Relaxed surfaces of NdCuO2 (P63/mmc)

Miller indices refer to the conventional cell with roughly a = 3.7 Å, c = 11.3 Å. A slab's termination, or an adsorbate's site, needn't be the most stable one. Unless it was free, the lattice is the bulk crystal's, which may come from another functional.

A (10-10) slab (8 Cu, 8 Nd and 16 O atoms), relaxed in r2SCAN:
32
Lattice="3.7432 0 0 0 11.3447 0 0 0 27.4063" pbc="T T F"
O 0 6.716 7.893
Cu 0 8.509 7.909
O 0 10.301 7.893
Nd 1.872 5.892 8.884
Nd 1.872 11.125 8.884
O 0 1.044 9.903
O 0 4.629 9.903
Cu 0 2.836 9.954
O 1.872 6.703 11.04
Cu 1.872 8.509 11.046
O 1.872 10.314 11.04
Nd 0 0.106 12.078
Nd 0 5.567 12.078
O 1.872 1.042 13.208
Cu 1.872 2.836 13.217
O 1.872 4.63 13.208
O 0 6.714 14.198
Cu 0 8.509 14.19
O 0 10.303 14.198
Nd 1.872 5.778 15.328
Nd 1.872 11.239 15.328
O 0 1.031 16.366
Cu 0 2.836 16.36
O 0 4.642 16.366
O 1.872 6.716 17.504
Cu 1.872 8.509 17.452
O 1.872 10.301 17.504
Nd 0 0.219 18.522
Nd 0 5.453 18.522
O 1.872 1.044 19.513
Cu 1.872 2.836 19.497
O 1.872 4.629 19.513

A (10-12) slab (8 Cu, 8 Nd and 16 O atoms), relaxed in r2SCAN:
32
Lattice="3.7432 0 0 0 13.0666 0 0 0 26.6873" pbc="T T F"
O 3.412 0.067 8.646
O 2.05 6.332 8.896
Cu 2.814 1.748 9.065
Nd 0.158 5.062 9.249
O 2.119 3.411 9.472
Cu 1.88 8.008 9.521
Nd 1.584 12.016 9.5
O 1.731 9.703 10.141
O 3.497 11.781 11.035
O 0.094 4.826 11.512
Cu 3.606 0.329 11.764
Nd 3.656 9.634 11.776
Nd 1.933 3.295 11.864
O 0.046 1.979 12.393
Cu 0.08 6.341 12.527
O 1.809 10.181 13.202
O 0.06 7.907 13.442
Cu 1.789 11.748 14.117
O 1.824 3.042 14.251
Nd 3.679 1.726 14.78
Cu 2.007 4.693 14.88
Nd 1.957 8.455 14.868
O 1.776 0.196 15.132
O 2.115 6.307 15.609
O 0.139 8.385 16.503
Nd 0.285 6.072 17.144
Cu 3.733 10.08 17.124
O 3.493 1.61 17.172
Nd 1.712 13.027 17.395
Cu 2.799 3.274 17.579
O 3.563 11.756 17.748
O 2.201 4.955 17.998

A (10-11) slab (16 Cu, 16 Nd and 32 O atoms), relaxed in r2SCAN:
64
Lattice="7.4864 0 0 1.8716 11.7988 0 0 0 27.9878" pbc="T T F"
Nd 9.352 11.784 8.01
O 5.616 6.583 8.536
O 1.874 6.667 8.627
Cu 1.873 8.398 9.035
O 1.659 0.692 9.125
O 5.832 0.707 9.139
Cu 5.613 8.25 9.212
Nd 3.75 5.593 9.407
Nd 7.483 5.6 9.412
O 1.867 10.149 9.469
Cu 1.727 2.414 9.609
Cu 5.764 2.425 9.641
O 5.615 9.906 9.848
O 1.877 4.143 10.035
O 5.614 4.15 10.088
Nd 3.81 10.859 10.857
Nd 7.417 10.862 10.86
O 3.728 5.832 11.686
O 7.504 5.834 11.693
Cu 3.726 7.57 12.185
Cu 7.505 7.572 12.191
O 1.871 11.577 12.167
O 5.612 11.615 12.209
Nd 1.872 4.446 12.403
Nd 5.616 4.513 12.435
Cu 3.753 1.532 12.735
Cu 7.475 1.507 12.661
O 3.724 9.295 12.687
O 7.505 9.298 12.688
O 7.471 3.233 13.198
O 3.759 3.262 13.24
Nd 5.614 9.969 14.004
Nd 1.872 10.066 13.984
O 1.856 4.974 14.748
O 5.63 5.003 14.79
Cu 1.862 6.704 15.253
Cu 5.627 6.729 15.326
O 3.763 10.74 15.301
O 7.467 10.737 15.3
Nd 7.485 3.724 15.553
Nd 3.743 3.79 15.584
Cu 1.889 0.667 15.802
Cu 5.596 0.665 15.797
O 1.874 8.42 15.779
O 5.615 8.458 15.821
O 1.887 2.404 16.302
O 5.597 2.402 16.295
Nd 3.677 9.175 17.13
Nd 7.556 9.173 17.128
O 7.488 4.086 17.899
O 3.738 4.093 17.952
O 1.871 10.129 18.14
Cu 7.337 5.811 18.347
Cu 3.887 5.822 18.379
O 5.619 9.886 18.518
Nd 1.865 2.643 18.581
Nd 5.618 2.636 18.576
O 7.269 7.53 18.849
Cu 1.873 11.785 18.776
O 3.956 7.544 18.863
Cu 5.613 11.637 18.953
O 3.74 1.57 19.361
O 7.486 1.653 19.452
Nd 5.621 8.251 19.977
